Relaxed surfaces of Sb4Zn6Te5Ga2 (P21)

Miller indices refer to the conventional cell with roughly a = 26.8 Å, b = 6.0 Å, c = 6.1 Å, beta = 90.0°. A slab's termination, or an adsorbate's site, needn't be the most stable one. Unless it was free, the lattice is the bulk crystal's, which may come from another functional.

A (100) slab (4 Ga, 8 Sb, 10 Te and 12 Zn atoms), relaxed in r2SCAN+rVV10 with the first 24 atoms held:
34
Lattice="6.0062 0 0 0 6.1249 0 0 0 40.9686" pbc="T T F"
Te 4.483 1.499 11.687
Te 1.525 4.641 11.691
Zn 0.023 0.034 13.237
Zn 2.976 3.044 13.208
Sb 1.497 1.553 14.702
Te 4.506 4.591 14.756
Ga 2.954 0.063 16.289
Ga 0.052 3.023 16.311
Sb 4.506 1.534 17.83
Sb 1.503 4.614 17.825
Ga 3.055 3.124 19.344
Ga 5.957 6.084 19.367
Te 1.503 1.557 20.9
Sb 4.5 4.595 20.954
Zn 5.979 3.104 22.448
Zn 3.026 6.114 22.419
Te 4.528 1.507 23.965
Te 1.48 4.649 23.969
Zn 3.012 3.084 25.391
Zn 6 0.01 25.589
Te 1.537 1.64 27.009
Te 4.469 4.518 27.026
Zn 2.999 0.02 28.516
Zn 0.004 3.075 28.683
Zn 6.003 0.009 8.469
Te 1.69 1.756 8.535
Te 4.317 4.383 8.565
Zn 2.995 0.016 10.089
Zn 0.011 3.062 10.185
Sb 4.958 1.004 29.943
Sb 1.047 5.155 29.945
Zn 3.008 3.089 32.35
Sb 4.201 0.847 32.634
Sb 1.809 5.327 32.634

A (100) slab (4 Ga, 8 Sb, 10 Te and 12 Zn atoms), relaxed in r2SCAN+rVV10 with the first 24 atoms held:
34
Lattice="6.0062 0 0 0 6.1249 0 0 0 40.9372" pbc="T T F"
Sb 1.497 1.553 11.578
Te 4.506 4.591 11.631
Ga 2.954 0.063 13.164
Ga 0.052 3.023 13.187
Sb 4.506 1.534 14.706
Sb 1.503 4.614 14.701
Ga 3.055 3.124 16.22
Ga 5.957 6.084 16.242
Te 1.503 1.557 17.775
Sb 4.5 4.595 17.829
Zn 5.979 3.104 19.323
Zn 3.026 6.114 19.294
Te 4.528 1.507 20.84
Te 1.48 4.649 20.844
Zn 3.012 3.084 22.267
Zn 6 0.01 22.465
Te 1.537 1.64 23.884
Te 4.469 4.518 23.901
Zn 2.999 0.02 25.391
Zn 0.004 3.075 25.558
Sb 4.96 1.019 26.817
Sb 1.045 5.139 26.819
Sb 4.048 1.031 29.443
Sb 1.956 5.151 29.445
Zn 0.03 3.042 8.394
Te 4.309 1.331 8.474
Te 1.71 4.801 8.481
Zn 0.021 0.038 10.083
Zn 2.975 3.046 10.069
Zn 3.004 3.092 30.736
Zn 6.005 0.029 30.912
Te 1.317 1.83 32.452
Te 4.694 4.348 32.453
Zn 3.005 0.026 32.553

A (011) slab (12 Ga, 24 Sb, 30 Te and 36 Zn atoms), relaxed in r2SCAN+rVV10 with the first 34 atoms held:
102
Lattice="8.5784 0 0 0.0162 26.8552 0 0 0 25.7816" pbc="T T F"
Sb 2.259 1.316 11.428
Ga 0.174 14.972 12.048
Zn 4.461 2.578 12.129
Zn 0.173 2.745 12.118
Te 2.304 7.292 12.078
Zn 4.463 8.813 12.083
Sb 2.313 13.435 12.116
Sb 6.615 13.43 12.128
Te 2.279 19.57 12.109
Te 6.656 19.574 12.132
Zn 4.466 20.996 12.13
Zn 0.179 21.194 12.111
Sb 1.628 25.546 12.072
Te 6.619 7.296 12.166
Zn 0.176 8.842 12.156
Ga 4.465 14.949 12.193
Sb 7.311 25.549 12.162
Sb 6.665 1.32 12.819
Te 4.413 4.253 14.228
Te 4.47 22.632 14.174
Te 0.305 4.236 14.306
Zn 6.657 5.673 14.267
Zn 2.349 5.871 14.269
Sb 0.228 10.308 14.271
Te 4.496 10.362 14.258
Ga 2.29 11.917 14.268
Ga 6.724 11.895 14.267
Te 0.227 16.506 14.275
Sb 4.503 16.56 14.253
Zn 6.619 18.025 14.263
Zn 2.403 18.054 14.264
Zn 6.661 24.122 14.262
Zn 2.361 24.289 14.263
Te 0.262 22.615 14.353
Sb 6.305 1.443 6.951
Te 2.294 7.124 7.634
Te 6.556 7.188 7.586
Sb 2.287 13.259 7.564
Sb 6.636 13.259 7.557
Te 2.331 19.422 7.649
Te 6.522 19.369 7.626
Sb 2.885 25.557 7.756
Sb 5.66 25.83 8.036
Zn 4.414 2.505 8.296
Zn 0.145 8.361 8.297
Zn 4.416 8.462 8.291
Ga 4.463 14.476 8.344
Zn 0.115 20.538 8.319
Zn 8.273 2.177 8.43
Ga 0.171 14.575 8.37
Zn 4.45 20.675 8.406
Sb 2.138 1.258 8.594
Te 0.119 22.623 9.841
Zn 2.254 5.772 9.887
Zn 6.56 5.955 9.896
Ga 2.392 11.967 9.896
Ga 6.533 11.975 9.894
Zn 2.268 18.071 9.915
Zn 6.654 18.082 9.929
Zn 2.28 24.19 9.913
Te 0.022 4.297 9.97
Te 0.167 10.385 9.951
Sb 4.462 10.357 9.997
Te 4.465 16.535 10.015
Sb 0.171 16.578 9.997
Zn 6.584 24.227 9.959
Te 4.475 4.335 10.097
Te 4.45 22.64 10.073
Sb 6.668 1.379 15.72
Te 6.649 7.359 16.343
Sb 3.16 25.642 16.324
Sb 6.012 25.585 16.332
Zn 0.473 2.523 16.372
Zn 4.407 2.708 16.41
Te 2.39 7.366 16.439
Zn 0.228 8.88 16.432
Sb 2.355 13.496 16.374
Sb 6.657 13.495 16.361
Ga 4.507 15.027 16.384
Te 2.42 19.596 16.399
Te 6.706 19.609 16.369
Zn 4.565 21.167 16.427
Zn 4.521 8.944 16.577
Ga 0.216 15.066 16.627
Zn 0.287 21.121 16.562
Sb 2.494 1.253 17.448
Zn 6.72 5.344 17.933
Zn 2.415 5.271 17.983
Zn 2.283 17.571 18.029
Zn 6.776 17.595 18.016
Zn 2.649 23.745 17.991
Ga 2.485 11.534 18.07
Ga 6.534 11.547 18.073
Zn 6.725 23.754 18.071
Te 0.238 4.053 18.615
Te 4.536 16.376 18.627
Te 4.607 4.148 18.705
Te 0.216 10.314 18.728
Te 0.388 22.672 18.68
Te 4.679 22.338 18.774
Sb 0.231 16.31 18.897
Sb 4.517 10.162 18.95

A (011) slab (12 Ga, 24 Sb, 30 Te and 36 Zn atoms), relaxed in r2SCAN+rVV10 with the first 34 atoms held:
102
Lattice="8.5784 0 0 0.0162 26.8552 0 0 0 25.7816" pbc="T T F"
Sb 2.259 1.316 11.428
Ga 0.174 14.972 12.048
Zn 4.461 2.578 12.129
Zn 0.173 2.745 12.118
Te 2.304 7.292 12.078
Zn 4.463 8.813 12.083
Sb 2.313 13.435 12.116
Sb 6.615 13.43 12.128
Te 2.279 19.57 12.109
Te 6.656 19.574 12.132
Zn 4.466 20.996 12.13
Zn 0.179 21.194 12.111
Sb 1.628 25.546 12.072
Te 6.619 7.296 12.166
Zn 0.176 8.842 12.156
Ga 4.465 14.949 12.193
Sb 7.311 25.549 12.162
Sb 6.665 1.32 12.819
Te 4.413 4.253 14.228
Te 4.47 22.632 14.174
Te 0.305 4.236 14.306
Zn 6.657 5.673 14.267
Zn 2.349 5.871 14.269
Sb 0.228 10.308 14.271
Te 4.496 10.362 14.258
Ga 2.29 11.917 14.268
Ga 6.724 11.895 14.267
Te 0.227 16.506 14.275
Sb 4.503 16.56 14.253
Zn 6.619 18.025 14.263
Zn 2.403 18.054 14.264
Zn 6.661 24.122 14.262
Zn 2.361 24.289 14.263
Te 0.262 22.615 14.353
Sb 6.304 1.438 6.958
Te 2.293 7.122 7.633
Te 6.555 7.185 7.585
Sb 2.284 13.261 7.559
Sb 6.637 13.262 7.551
Te 2.335 19.427 7.647
Te 6.522 19.377 7.625
Sb 2.879 25.556 7.737
Sb 5.658 25.827 8.031
Zn 4.416 2.501 8.301
Zn 0.144 8.359 8.295
Zn 4.415 8.457 8.29
Ga 4.462 14.479 8.339
Zn 0.118 20.541 8.32
Zn 8.275 2.17 8.429
Ga 0.169 14.578 8.371
Zn 4.451 20.681 8.409
Sb 2.141 1.256 8.589
Te 0.123 22.625 9.844
Zn 2.251 5.764 9.887
Zn 6.558 5.953 9.896
Te 0.166 10.386 9.95
Ga 2.39 11.967 9.892
Ga 6.533 11.975 9.89
Zn 2.269 18.073 9.911
Zn 6.652 18.084 9.925
Zn 2.284 24.195 9.903
Te 0.018 4.293 9.967
Sb 4.462 10.354 9.994
Te 4.464 16.538 10.015
Sb 0.17 16.581 9.998
Zn 6.586 24.231 9.956
Te 4.475 4.335 10.096
Te 4.452 22.644 10.077
Sb 6.657 1.378 15.719
Te 6.655 7.364 16.342
Sb 6.022 25.592 16.331
Sb 3.168 25.656 16.321
Zn 0.405 2.525 16.392
Zn 4.45 2.722 16.438
Te 2.395 7.364 16.442
Zn 0.234 8.881 16.436
Sb 2.359 13.495 16.377
Sb 6.658 13.494 16.364
Ga 4.509 15.032 16.391
Te 2.417 19.597 16.402
Te 6.702 19.611 16.372
Zn 4.56 21.168 16.427
Zn 4.524 8.938 16.577
Ga 0.219 15.063 16.626
Zn 0.284 21.121 16.56
Sb 2.484 1.27 17.345
Zn 2.435 5.263 17.984
Zn 6.735 5.367 17.954
Zn 2.281 17.573 18.031
Zn 6.778 17.597 18.018
Zn 2.625 23.753 17.988
Ga 2.492 11.53 18.074
Ga 6.534 11.544 18.076
Zn 6.716 23.765 18.075
Te 0.25 4.064 18.621
Te 4.536 16.383 18.637
Te 4.633 4.164 18.72
Te 0.219 10.317 18.736
Te 0.375 22.674 18.681
Te 4.661 22.36 18.768
Sb 0.23 16.307 18.898
Sb 4.52 10.155 18.953
